Relaxed structures from a DFT study of these cases:
- the reaction O-H* + Ru(EtCp)2 → O-Ru(EtCp)* + EtCpH (Ru(EtCp)2 = bis(ethylcyclopentadienyl)ruthenium) at a full inhibitor layer of bis(dimethylamino)dimethylsilane (bound by SiMe2(NMe2)2 + H* → SiC4H12N* + C2H7N; 2.1 per nm²), less one molecule per cell, on amorphous SiO2 with 4.1 OH per nm²
- bis(ethylcyclopentadienyl)ruthenium adsorbed on a full inhibitor layer of bis(dimethylamino)dimethylsilane (bound by SiMe2(NMe2)2 + H* → SiC4H12N* + C2H7N; 2.1 per nm²), less one molecule per cell, on amorphous SiO2 with 4.1 OH per nm²
- the reaction O-[C4H12NSi]* + Ru(EtCp)2 → O-Ru(EtCp)* + [C4H12NSi]EtCp (Ru(EtCp)2 = bis(ethylcyclopentadienyl)ruthenium) at a full inhibitor layer of bis(dimethylamino)dimethylsilane (bound by SiMe2(NMe2)2 + H* → SiC4H12N* + C2H7N; 2.1 per nm²), less one molecule per cell, on amorphous SiO2 with 4.1 OH per nm²
- bis(ethylcyclopentadienyl)ruthenium adsorbed on a full inhibitor layer of bis(dimethylamino)dimethylsilane (bound by SiMe2(NMe2)2 + H* → SiC4H12N* + C2H7N; 2.1 per nm²) on amorphous SiO2 with 4.1 OH per nm²
- the reaction O-H* + Ru(EtCp)2 → O-Ru(EtCp)* + EtCpH (Ru(EtCp)2 = bis(ethylcyclopentadienyl)ruthenium) at a full inhibitor layer of bis(dimethylamino)dimethylsilane (bound by SiMe2(NMe2)2 + H* → SiC4H12N* + C2H7N; 2.1 per nm²) on amorphous SiO2 with 4.1 OH per nm²
- the reaction O-[C4H12NSi]* + Ru(EtCp)2 → O-Ru(EtCp)* + [C4H12NSi]EtCp (Ru(EtCp)2 = bis(ethylcyclopentadienyl)ruthenium) at a full inhibitor layer of bis(dimethylamino)dimethylsilane (bound by SiMe2(NMe2)2 + H* → SiC4H12N* + C2H7N; 2.1 per nm²) on amorphous SiO2 with 4.1 OH per nm²

They can include metastable forms and reference structures, such as a clean host or a free molecule. Learned potentials proposed many of the starting structures, and made any amorphous part.

A slab (C26H63N3O60RuSi32), relaxed in r2SCAN+rVV10 with the first 34 atoms held:
185
Lattice="12.0481 0 0 -0.1842 12.0409 0 0 0 30" pbc="T T F"
H 6.495 8.504 6
H 1.397 2.37 6.221
H 5.891 4.253 6.189
H 11.44 11.547 6.236
O 0.269 11.591 6.618
O 0.771 2.226 6.933
O 8.161 3.645 7.092
H 10.633 4.226 7.212
Si 6.606 3.958 7.436
Si 6.571 8.685 7.449
Si 0.771 0.764 7.654
O 7.192 10.182 7.744
H 2.94 4.14 7.884
Si 9.444 3.98 8.027
O 5.941 2.668 8.148
O 7.549 7.546 8.092
O 5.076 8.57 8.086
O 2.237 0.405 8.21
O 6.488 5.182 8.481
O 9.145 0.083 8.704
O 11.695 0.874 8.784
O 9.067 5.368 8.81
O 3.884 10.753 8.875
O 9.703 2.679 8.951
Si 7.654 6.183 8.968
Si 7.948 10.878 9.001
Si 3.326 0.06 9.346
Si 10.2 1.178 9.301
Si 4.285 9.267 9.312
O 8.806 9.659 9.647
O 2.968 8.441 9.835
O 6.863 11.426 10.101
O 5.329 9.28 10.562
O 2.308 11.819 10.685
Si 3.01 4.288 9.336
O 3.002 5.886 9.464
O 4.477 1.162 9.662
Si 5.376 2.513 9.681
O 4.383 3.741 9.993
O 1.796 3.595 10.167
O 7.308 6.471 10.512
Si 2.843 7.019 10.574
O 6.538 2.62 10.838
O 10.314 1.073 10.909
Si 9.19 9.484 11.216
O 1.4 6.787 11.283
O 10.662 10.045 11.478
O 11.733 3.201 11.597
O 4.137 7.018 11.569
Si 1.301 3.3 11.686
O 9.015 7.973 11.737
Si 7.079 11.487 11.699
O 9.053 3.126 11.915
Si 4.97 8.387 11.901
Si 10.467 2.279 11.987
Si 7.672 7.085 11.952
Si 1.999 0.293 12.133
O 7.927 0.845 12.097
Si 7.571 2.416 12.092
O 8.143 10.345 12.105
O 1.999 1.926 12.23
O 0.292 11.871 12.337
O 6.41 7.966 12.506
O 1.667 4.574 12.654
Si 1.13 6.116 12.743
O 5.795 11.304 12.655
O 3.971 9.243 12.827
Si 11.412 10.637 12.781
O 7.975 5.94 13.019
O 11.659 6.134 13.327
O 0.299 9.406 13.254
O 2.718 11.595 13.256
O 10.749 1.758 13.486
O 7.083 2.791 13.585
H 5.006 5.366 13.585
H 9.215 3.858 13.696
O 1.891 7.166 13.736
Si 3.362 10.26 13.926
O 10.33 11.215 13.863
H 7.849 10.195 14.125
Si 1.121 8.501 14.315
Si 5.923 11.321 14.304
Si 8.495 5.722 14.545
Si 10.232 0.652 14.561
H 5.044 3.968 14.649
O 9.258 4.289 14.559
C 4.764 5.02 14.594
H 3.681 5.098 14.71
H 5.528 8.198 14.728
O 2.309 9.446 14.849
O 7.162 10.389 14.774
O 6.153 0.772 14.851
O 8.704 1.028 14.873
Si 11.246 6.529 14.878
O 9.658 6.814 14.928
O 4.551 10.717 14.902
Si 7.311 1.916 15.006
O -0.012 7.91 15.312
O 7.302 5.882 15.583
C 5.329 7.851 15.739
H 1.631 0.792 15.801
O 11.076 0.653 15.946
O 11.715 5.393 15.907
Si 5.668 6.039 15.853
H 4.295 8.09 15.992
H 10.337 9.422 16.079
H 2.563 6.296 16.214
H 2.755 11.708 16.202
O 7.124 2.717 16.346
H 1.843 3.276 16.398
H 5.986 8.439 16.382
C 1.991 0.084 16.547
H 9.775 4.111 16.689
H 9.07 10.469 16.703
N 0.842 11.056 16.75
H 4.454 3.689 16.871
C 10.076 10.092 16.898
H 7.087 11.041 16.873
H 5.004 0.421 17.023
H 0.309 2.736 17.071
Si 11.255 11.516 17.058
C 1.151 3.412 17.235
C 2.02 6.368 17.157
H 2.286 9.618 17.249
Si 0.602 5.178 17.256
H 1.668 7.394 17.26
N 5.237 5.547 17.439
H 2.205 0.645 17.474
C 9.352 3.798 17.629
H 7.473 4.818 17.655
C 1.368 10.048 17.657
C 6.727 11.581 17.734
C 5.697 0.25 17.834
C 4.742 4.233 17.771
H 0.642 9.242 17.786
H 10.03 9.503 17.818
H 11.15 7.389 17.88
H 10.446 1.974 17.969
H 2.736 6.183 17.959
H 1.678 3.11 18.142
Ru 7.339 1.669 18.231
C 9.676 2.651 18.283
H 5.487 3.614 18.286
C 8.265 4.51 18.338
H 5.531 7.451 18.272
H 3.859 4.317 18.423
N 11.693 5.514 18.648
C 5.413 6.414 18.584
H 1.605 10.454 18.653
C 11.403 0.068 18.835
H 8.663 5.436 18.787
C 11.188 6.857 18.833
H 3.796 1.943 18.855
H 0.009 0.926 19.015
C 7.41 11.738 18.99
C 5.578 0.837 19.138
H 10.417 0.3 19.229
H 6.287 6.149 19.194
H 4.534 6.364 19.242
H 10.167 6.841 19.238
H 8.361 11.293 19.244
C 7.85 3.524 19.406
H 11.617 11.275 19.424
C 8.842 2.513 19.465
H 11.806 7.447 19.528
C 4.369 1.519 19.684
H -0.009 3.721 19.673
H 3.011 11.74 19.841
C 6.754 0.453 19.868
C 11.689 4.736 19.863
H 9.097 1.921 20.337
H 4.661 2.353 20.326
H 6.06 4.287 20.322
H 10.671 4.658 20.268
C 3.493 0.54 20.47
C 7.043 3.909 20.614
H 0.276 5.181 20.645
H 2.587 1.032 20.831
H 6.962 0.698 20.9
H 7.902 5.886 20.952
H 6.859 3.011 21.212
H 4.03 0.138 21.331
C 7.74 4.951 21.493
H 8.714 4.589 21.828
H 7.141 5.181 22.377

A slab (C19H53N3O60RuSi32), relaxed in r2SCAN+rVV10 with the first 34 atoms held:
168
Lattice="12.0481 0 0 -0.1842 12.0409 0 0 0 30" pbc="T T F"
H 6.495 8.504 6
H 1.397 2.37 6.221
H 5.891 4.253 6.189
H 11.44 11.547 6.236
O 0.269 11.591 6.618
O 0.771 2.226 6.933
O 8.161 3.645 7.092
H 10.633 4.226 7.212
Si 6.606 3.958 7.436
Si 6.571 8.685 7.449
Si 0.771 0.764 7.654
O 7.192 10.182 7.744
H 2.94 4.14 7.884
Si 9.444 3.98 8.027
O 5.941 2.668 8.148
O 7.549 7.546 8.092
O 5.076 8.57 8.086
O 2.237 0.405 8.21
O 6.488 5.182 8.481
O 9.145 0.083 8.704
O 11.695 0.874 8.784
O 9.067 5.368 8.81
O 3.884 10.753 8.875
O 9.703 2.679 8.951
Si 7.654 6.183 8.968
Si 7.948 10.878 9.001
Si 3.326 0.06 9.346
Si 10.2 1.178 9.301
Si 4.285 9.267 9.312
O 8.806 9.659 9.647
O 2.968 8.441 9.835
O 6.863 11.426 10.101
O 5.329 9.28 10.562
O 2.308 11.819 10.685
Si 3.015 4.296 9.334
O 3.02 5.892 9.464
O 4.475 1.162 9.661
Si 5.369 2.513 9.669
O 4.384 3.742 9.993
O 1.803 3.607 10.165
O 7.32 6.46 10.522
Si 2.853 7.021 10.576
O 6.55 2.623 10.796
O 10.323 1.078 10.905
Si 9.19 9.481 11.217
O 1.411 6.794 11.281
O 10.666 10.035 11.476
O 11.735 3.232 11.565
O 4.139 7.026 11.58
Si 1.303 3.316 11.683
O 9.014 7.973 11.74
Si 7.085 11.488 11.701
Si 10.471 2.31 11.948
O 9.055 3.148 11.868
Si 4.976 8.394 11.912
Si 7.583 2.425 12.036
Si 7.678 7.077 11.967
Si 1.996 0.296 12.132
O 7.936 0.854 12.071
O 8.147 10.348 12.107
O 1.985 1.931 12.222
O 0.292 11.864 12.337
O 6.412 7.958 12.517
O 1.667 4.586 12.655
Si 1.139 6.133 12.744
O 5.813 11.31 12.678
Si 11.406 10.635 12.781
O 3.986 9.248 12.856
O 8.002 5.948 13.05
O 11.658 6.18 13.295
O 0.278 9.41 13.291
O 2.717 11.599 13.258
O 10.743 1.797 13.447
O 7.06 2.806 13.514
H 9.261 3.858 13.716
O 1.896 7.183 13.743
O 10.31 11.237 13.837
Si 3.356 10.269 13.944
H 4.79 5.186 14.017
H 7.857 10.223 14.227
Si 1.116 8.506 14.343
Si 5.915 11.334 14.329
Si 10.231 0.685 14.506
O 9.215 4.235 14.603
Si 8.519 5.702 14.577
O 8.696 1.048 14.827
O 7.137 10.404 14.842
O 6.146 0.799 14.85
Si 7.314 1.934 14.911
Si 11.29 6.508 14.875
H 5.361 8.078 14.925
O 2.293 9.471 14.876
O 4.539 10.737 14.923
O 9.7 6.764 14.974
H 4.914 3.844 15.149
C 4.672 4.905 15.068
H 3.618 5.051 15.321
O 0.005 7.893 15.35
O 7.334 5.901 15.616
O 11.863 5.319 15.774
O 11.089 0.734 15.867
H 1.711 0.642 15.997
C 5.266 7.763 15.965
Si 5.764 5.986 16.108
O 7.124 2.8 16.228
H 4.228 7.917 16.27
H 10.217 9.536 16.368
H 1.882 3.333 16.455
H 5.897 8.441 16.542
H 2.634 11.384 16.463
H 8.91 10.68 16.631
H 0.35 2.523 16.762
C 1.749 11.945 16.769
N 0.634 11.032 16.941
C 9.863 10.329 17.031
H 7.024 11.321 17.095
Si 11.105 11.709 17.119
C 1.044 3.266 17.156
H 10.046 3.344 17.167
Si 0.246 4.925 17.325
H 4.625 0.011 17.393
H 8.977 4.716 17.425
H 2.377 6.13 17.351
H 4.842 3.633 17.452
H 1.848 9.406 17.467
H 2.189 0.447 17.694
N 5.66 5.532 17.771
C 0.971 9.943 17.843
C 9.755 4.101 17.898
H 0.144 9.234 17.904
C 6.615 11.896 17.91
Ru 6.583 1.95 17.967
C 1.476 6.161 17.972
H 1.101 7.183 17.953
H 9.663 9.888 18.011
C 5.424 0.223 18.087
H 1.429 2.913 18.114
C 5.311 4.235 18.234
N 10.899 4.893 18.325
H 6.595 7.303 18.405
C 11.16 0.652 18.702
H 10.377 1.411 18.661
H 6.234 3.716 18.682
H 9.832 6.701 18.664
H 9.29 3.589 18.755
C 6.324 6.321 18.791
H 0.05 1.172 18.906
H 1.207 10.289 18.864
C 7.52 0.392 19.028
H 1.78 5.923 18.994
H 3.382 1.84 19.092
H 4.626 4.267 19.092
H 7.245 5.831 19.14
H 8.585 0.323 19.183
C 10.509 5.998 19.177
C 5.289 0.943 19.329
H 11.385 6.552 19.516
H 10.777 12.035 19.553
H 5.67 6.467 19.66
C 6.588 1.034 19.908
C 4.014 1.463 19.903
H 2.864 11.567 20.038
H 9.983 5.627 20.065
H 4.228 2.313 20.559
C 3.261 0.382 20.681
H 6.833 1.55 20.825
H 2.313 0.765 21.063
H 3.853 0.026 21.525

A slab (C22H52N2O60RuSi31), relaxed in r2SCAN+rVV10 with the first 34 atoms held:
168
Lattice="12.0481 0 0 -0.1842 12.0409 0 0 0 30" pbc="T T F"
H 6.495 8.504 6
H 1.397 2.37 6.221
H 5.891 4.253 6.189
H 11.44 11.547 6.236
O 0.269 11.591 6.618
O 0.771 2.226 6.933
O 8.161 3.645 7.092
H 10.633 4.226 7.212
Si 6.606 3.958 7.436
Si 6.571 8.685 7.449
Si 0.771 0.764 7.654
O 7.192 10.182 7.744
H 2.94 4.14 7.884
Si 9.444 3.98 8.027
O 5.941 2.668 8.148
O 7.549 7.546 8.092
O 5.076 8.57 8.086
O 2.237 0.405 8.21
O 6.488 5.182 8.481
O 9.145 0.083 8.704
O 11.695 0.874 8.784
O 9.067 5.368 8.81
O 3.884 10.753 8.875
O 9.703 2.679 8.951
Si 7.654 6.183 8.968
Si 7.948 10.878 9.001
Si 3.326 0.06 9.346
Si 10.2 1.178 9.301
Si 4.285 9.267 9.312
O 8.806 9.659 9.647
O 2.968 8.441 9.835
O 6.863 11.426 10.101
O 5.329 9.28 10.562
O 2.308 11.819 10.685
Si 3.023 4.296 9.331
O 3.022 5.891 9.467
O 4.473 1.163 9.661
Si 5.366 2.512 9.662
O 4.392 3.745 9.992
O 1.815 3.588 10.15
O 7.314 6.458 10.52
Si 2.853 7.022 10.577
O 6.561 2.618 10.767
O 10.34 1.076 10.899
Si 9.182 9.487 11.227
O 1.407 6.789 11.278
O 11.742 3.254 11.533
O 10.643 10.049 11.546
O 4.132 7.035 11.587
Si 1.312 3.307 11.667
O 9.01 7.971 11.734
Si 7.083 11.494 11.706
O 9.063 3.159 11.831
Si 10.486 2.321 11.921
Si 4.97 8.401 11.92
O 7.969 0.855 12.037
Si 7.599 2.419 11.993
Si 7.665 7.09 11.96
Si 1.999 0.281 12.14
O 8.13 10.343 12.113
O 1.97 1.918 12.219
O 0.309 11.823 12.362
O 6.41 7.974 12.512
O 1.701 4.574 12.634
Si 1.168 6.118 12.741
O 5.831 11.37 12.719
O 3.993 9.261 12.868
Si 11.398 10.633 12.854
O 7.962 5.964 13.055
O 11.706 6.122 13.339
O 2.732 11.601 13.267
O 10.76 1.819 13.409
O 0.224 9.374 13.375
O 7.047 2.786 13.464
H 9.311 3.868 13.548
O 1.931 7.18 13.724
O 10.362 11.282 13.942
Si 3.364 10.273 13.966
H 7.936 10.334 14.339
Si 1.133 8.469 14.368
Si 5.931 11.34 14.376
O 9.302 4.212 14.452
Si 8.581 5.663 14.521
Si 10.293 0.761 14.551
O 8.727 1.091 14.811
O 6.196 0.797 14.941
Si 7.339 1.94 14.856
Si 11.302 6.459 14.907
O 9.715 6.768 14.918
O 2.288 9.471 14.889
O 7.126 10.362 14.861
O 4.548 10.738 14.944
H 4.858 6.754 15.054
H 5.836 8.218 15.16
H 1.41 2.735 15.257
O 0.085 7.787 15.404
H 2.472 4.128 15.484
O 7.454 5.608 15.659
C 5.342 7.444 15.751
O 11.174 0.91 15.874
O 11.67 5.23 15.853
C 1.825 3.417 16.004
H 7.258 3.836 16.035
O 7.153 2.875 16.144
H 11.21 1.782 16.375
H 4.572 7.927 16.352
H 2.422 11.346 16.501
H 2.457 2.834 16.68
H 1.401 0.528 16.815
Si 6.618 6.568 16.772
H 4.605 1.087 16.877
H 9.623 4.126 16.946
Si 0.467 4.298 16.901
H 4.066 5.373 16.892
H 8.214 8.436 16.909
H 7.938 11.173 17.134
H 4.872 3.817 17.177
H 0.266 10.319 17.158
H 5.924 9.952 17.262
C 1.833 11.802 17.298
N 11.375 3.103 17.5
C 4.671 4.809 17.603
C 7.911 7.627 17.579
H 7.48 0.618 17.833
C 10.012 3.558 17.788
H 8.805 7.042 17.806
C 4.201 1.044 17.878
H 9.357 2.696 17.938
N 5.886 5.539 17.918
H 1.731 6.179 17.882
C 0.916 10.759 17.917
H 9.208 0.235 17.963
C 8.017 11.852 17.984
C 2.97 0.409 18.251
C 1.071 5.4 18.271
H 3.699 8.82 18.276
C 5.646 9.93 18.304
H 1.495 9.962 18.389
H 0.897 2.06 18.467
H 4.074 4.663 18.511
H 7.539 8.075 18.501
C 11.899 2.324 18.629
H 11.333 1.394 18.735
H 7.057 3.941 18.698
H 9.969 4.18 18.694
H 0.268 11.198 18.679
H 0.23 5.898 18.761
C 4.467 9.328 18.84
H 1.625 4.845 19.03
C 6.656 4.924 18.983
C 4.806 1.588 19.051
H 5.74 2.128 19.085
H 7.493 5.564 19.267
C 7.753 11.13 19.298
Ru 4.449 11.465 19.263
H 8.515 10.35 19.437
C 6.403 10.491 19.385
H 11.828 2.878 19.574
C 2.825 0.573 19.669
H 6.027 4.784 19.869
H 7.869 11.82 20.139
C 3.957 1.297 20.161
H 2.003 0.208 20.266
C 4.48 9.516 20.255
C 5.671 10.23 20.589
H 3.728 9.172 20.948
H 4.132 1.581 21.187
H 5.979 10.522 21.582

A slab (C22H52N2O60RuSi31), relaxed in r2SCAN+rVV10 with the first 34 atoms held:
168
Lattice="12.0481 0 0 -0.1842 12.0409 0 0 0 30" pbc="T T F"
H 6.495 8.504 6
H 1.397 2.37 6.221
H 5.891 4.253 6.189
H 11.44 11.547 6.236
O 0.269 11.591 6.618
O 0.771 2.226 6.933
O 8.161 3.645 7.092
H 10.633 4.226 7.212
Si 6.606 3.958 7.436
Si 6.571 8.685 7.449
Si 0.771 0.764 7.654
O 7.192 10.182 7.744
H 2.94 4.14 7.884
Si 9.444 3.98 8.027
O 5.941 2.668 8.148
O 7.549 7.546 8.092
O 5.076 8.57 8.086
O 2.237 0.405 8.21
O 6.488 5.182 8.481
O 9.145 0.083 8.704
O 11.695 0.874 8.784
O 9.067 5.368 8.81
O 3.884 10.753 8.875
O 9.703 2.679 8.951
Si 7.654 6.183 8.968
Si 7.948 10.878 9.001
Si 3.326 0.06 9.346
Si 10.2 1.178 9.301
Si 4.285 9.267 9.312
O 8.806 9.659 9.647
O 2.968 8.441 9.835
O 6.863 11.426 10.101
O 5.329 9.28 10.562
O 2.308 11.819 10.685
Si 3.021 4.295 9.331
O 3.012 5.89 9.474
O 4.473 1.163 9.661
Si 5.367 2.512 9.664
O 4.391 3.746 9.991
O 1.812 3.583 10.144
O 7.308 6.461 10.519
Si 2.848 7.025 10.581
O 6.557 2.616 10.776
O 10.341 1.075 10.898
Si 9.184 9.481 11.225
O 1.403 6.803 11.286
O 11.74 3.258 11.534
O 10.65 10.037 11.529
O 4.129 7.036 11.589
Si 1.309 3.311 11.662
O 9.006 7.966 11.734
Si 7.088 11.489 11.708
O 9.063 3.157 11.83
Si 10.486 2.321 11.919
Si 4.966 8.403 11.92
O 7.972 0.851 12.036
Si 7.601 2.414 11.998
Si 7.659 7.089 11.961
Si 1.998 0.286 12.137
O 8.136 10.34 12.112
O 1.967 1.922 12.217
O 0.308 11.824 12.352
O 6.405 7.974 12.516
O 1.703 4.581 12.623
Si 1.169 6.124 12.748
O 5.842 11.361 12.728
Si 11.404 10.625 12.835
O 3.984 9.265 12.865
O 7.951 5.957 13.052
O 0.241 9.371 13.348
O 2.732 11.612 13.267
O 10.76 1.813 13.406
O 11.71 6.117 13.353
O 7.064 2.773 13.477
H 9.322 3.869 13.543
O 1.933 7.182 13.735
O 10.361 11.264 13.92
Si 3.361 10.282 13.962
O 9.325 4.221 14.443
Si 1.134 8.479 14.366
H 7.94 10.31 14.373
Si 5.941 11.326 14.385
Si 10.313 0.74 14.542
Si 8.584 5.661 14.513
O 8.75 1.071 14.829
Si 7.361 1.921 14.866
Si 11.289 6.48 14.911
O 9.701 6.786 14.901
O 2.282 9.489 14.891
O 7.122 10.341 14.882
O 4.549 10.734 14.939
O 6.216 0.781 14.956
H 4.806 6.409 15.038
H 1.383 2.869 15.056
H 5.506 8.021 15.177
H 2.463 4.238 15.347
O 0.073 7.81 15.395
O 7.462 5.583 15.654
O 11.227 0.866 15.844
C 1.825 3.496 15.835
C 5.156 7.159 15.752
O 11.632 5.274 15.895
H 7.298 3.814 16.05
O 7.184 2.854 16.157
H 11.296 1.747 16.328
H 2.465 2.86 16.45
H 4.305 7.48 16.355
H 2.358 11.605 16.716
Si 0.501 4.304 16.842
Si 6.569 6.489 16.759
H 7.939 8.528 16.769
H 9.666 4.054 17.004
H 4.147 5.059 17.03
H 5.099 9.444 17.047
H 4.331 1.536 17.087
H 0.179 10.527 17.142
N 11.468 3.058 17.438
C 7.77 7.709 17.473
H 5.019 3.608 17.552
H 1.45 9.371 17.553
H 6.795 11.44 17.629
C 2.783 0.026 17.661
H 8.736 7.232 17.658
C 10.102 3.446 17.795
C 4.784 4.646 17.813
H 1.815 6.14 17.844
C 3.719 1.088 17.857
H 9.481 2.552 17.907
C 0.573 9.894 17.942
N 5.983 5.443 17.974
C 5.322 9.804 18.037
H 1.052 1.986 18.249
C 1.17 5.346 18.23
H 11.861 9.149 18.18
C 6.219 10.87 18.344
H 7.407 8.146 18.404
C 0.021 2.237 18.497
H 11.515 1.3 18.594
H 3.06 8.203 18.639
H 10.066 4.005 18.741
H 4.204 4.637 18.745
H 0.356 5.824 18.782
H 7.157 3.918 18.862
H 1.757 4.755 18.936
C 2.03 11.715 18.926
C 6.828 4.95 19.046
Ru 4.208 11.4 18.968
H 4.422 7.214 19.124
H 7.712 5.578 19.161
C 0.932 10.724 19.167
C 3.728 1.411 19.251
C 4.767 9.301 19.26
C 3.856 8.118 19.386
H 0.009 2.748 19.469
H 0.039 11.267 19.504
H 4.331 2.172 19.722
C 6.213 11.05 19.759
C 2.81 0.533 19.908
H 6.282 4.963 19.998
H 1.209 10.069 19.997
C 5.322 10.085 20.322
H 6.783 11.784 20.308
H 2.518 7.138 20.778
C 3.247 7.95 20.771
H 2.582 0.53 20.964
H 2.743 8.864 21.092
H 5.107 9.967 21.373
H 4.014 7.717 21.512

A slab (C22H52N2O60RuSi31), relaxed in r2SCAN+rVV10 with the first 34 atoms held:
168
Lattice="12.0481 0 0 -0.1842 12.0409 0 0 0 30" pbc="T T F"
H 6.495 8.504 6
H 1.397 2.37 6.221
H 5.891 4.253 6.189
H 11.44 11.547 6.235
O 0.269 11.591 6.618
O 0.771 2.226 6.933
O 8.161 3.645 7.092
H 10.633 4.226 7.212
Si 6.606 3.958 7.436
Si 6.571 8.685 7.449
Si 0.771 0.764 7.654
O 7.192 10.182 7.744
H 2.94 4.14 7.884
Si 9.444 3.98 8.027
O 5.941 2.668 8.148
O 7.549 7.546 8.092
O 5.076 8.57 8.086
O 2.237 0.405 8.21
O 6.488 5.182 8.481
O 9.145 0.083 8.704
O 11.695 0.874 8.784
O 9.067 5.368 8.81
O 3.884 10.753 8.875
O 9.703 2.679 8.951
Si 7.654 6.183 8.968
Si 7.948 10.878 9.001
Si 3.326 0.06 9.346
Si 10.2 1.178 9.301
Si 4.285 9.267 9.312
O 8.806 9.659 9.647
O 2.968 8.441 9.835
O 6.863 11.426 10.101
O 5.329 9.28 10.562
O 2.308 11.819 10.685
Si 3.02 4.296 9.331
O 3.01 5.891 9.47
O 4.472 1.164 9.661
Si 5.365 2.513 9.662
O 4.391 3.748 9.991
O 1.814 3.583 10.146
O 7.316 6.459 10.522
Si 2.85 7.024 10.579
O 6.559 2.623 10.769
O 10.343 1.077 10.899
Si 9.187 9.486 11.225
O 1.405 6.798 11.286
O 11.742 3.26 11.534
O 10.653 10.045 11.534
O 4.133 7.034 11.586
Si 1.312 3.309 11.665
O 9.015 7.97 11.733
Si 7.088 11.491 11.708
O 9.064 3.163 11.823
Si 10.486 2.326 11.915
Si 4.972 8.4 11.92
O 7.968 0.857 12.032
Si 7.602 2.421 11.989
Si 7.669 7.09 11.962
Si 2.003 0.282 12.142
O 8.14 10.346 12.11
O 1.967 1.919 12.219
O 0.316 11.816 12.371
O 6.41 7.97 12.515
O 1.708 4.577 12.629
Si 1.173 6.12 12.748
O 5.842 11.359 12.728
Si 11.402 10.623 12.848
O 3.991 9.257 12.87
O 7.974 5.966 13.058
O 2.745 11.608 13.265
O 10.755 1.819 13.402
O 11.715 6.111 13.356
O 0.221 9.36 13.371
O 7.06 2.789 13.465
H 9.318 3.867 13.558
O 1.938 7.182 13.73
O 10.358 11.27 13.93
Si 3.367 10.275 13.964
Si 1.135 8.47 14.372
Si 5.938 11.339 14.385
Si 10.3 0.751 14.538
O 9.312 4.214 14.46
Si 8.586 5.664 14.527
H 7.984 10.411 14.475
O 8.732 1.066 14.809
O 6.196 0.803 14.936
Si 7.352 1.934 14.852
Si 11.31 6.452 14.924
O 9.722 6.762 14.938
O 2.281 9.487 14.889
O 7.121 10.364 14.901
O 4.554 10.731 14.944
H 1.307 2.717 15.125
H 4.754 6.662 15.167
H 5.699 8.147 15.263
H 2.453 4.037 15.392
O 0.093 7.784 15.412
O 7.444 5.605 15.651
O 11.2 0.899 15.846
C 1.777 3.339 15.892
O 11.677 5.229 15.878
C 5.251 7.348 15.859
H 7.297 3.825 16.04
O 7.197 2.864 16.147
H 11.217 1.77 16.353
H 2.382 2.685 16.524
H 4.491 7.799 16.501
H 2.716 11.783 16.742
Si 6.597 6.491 16.81
Si 0.483 4.238 16.865
H 4.132 5.123 16.912
H 8.146 8.382 16.892
H 9.662 4.197 17.086
H 5.591 9.849 17.21
H 11.595 10.906 17.202
H 4.984 3.618 17.299
H 1.571 9.389 17.416
H 6.733 0.431 17.466
N 11.386 3.056 17.481
H 8.433 10.803 17.486
C 7.857 7.6 17.6
H 9.224 0.4 17.711
C 4.743 4.626 17.665
H 11.14 9.262 17.681
H 1.847 6.053 17.841
C 2.6 11.924 17.807
C 10.064 3.556 17.868
N 5.939 5.399 17.946
H 8.764 7.046 17.856
H 9.373 2.719 17.999
C 11.681 10.158 17.993
H 0.867 1.799 18.236
H 3.959 1.755 18.202
C 1.168 5.292 18.236
C 8.425 11.66 18.163
C 1.099 9.838 18.294
C 5.543 9.984 18.28
C 7.179 0.1 18.407
C 11.938 2.185 18.53
H 7.476 8.088 18.498
C 3.342 0.952 18.578
H 4.137 4.522 18.574
H 11.278 1.325 18.679
C 1.875 11.054 18.687
H 7.064 3.796 18.765
H 10.098 4.119 18.813
H 0.36 5.813 18.756
H 11.188 10.56 18.881
H 1.719 4.701 18.971
C 6.732 4.815 19.013
H 4.337 8.221 18.976
C 6.144 11.065 19.001
H 7.18 0.971 19.07
H 1.162 9.098 19.098
H 8.897 11.349 19.098
H 7.612 5.425 19.217
C 4.875 9.128 19.212
Ru 3.98 11.11 19.27
H -0.007 2.709 19.49
C 2.954 0.755 19.942
H 6.143 4.758 19.938
C 1.979 11.608 20.005
C 5.845 10.866 20.387
C 5.061 9.678 20.518
H 3.211 1.394 20.774
H 1.535 11.186 20.895
H 6.158 11.513 21.194
H 4.679 9.266 21.441
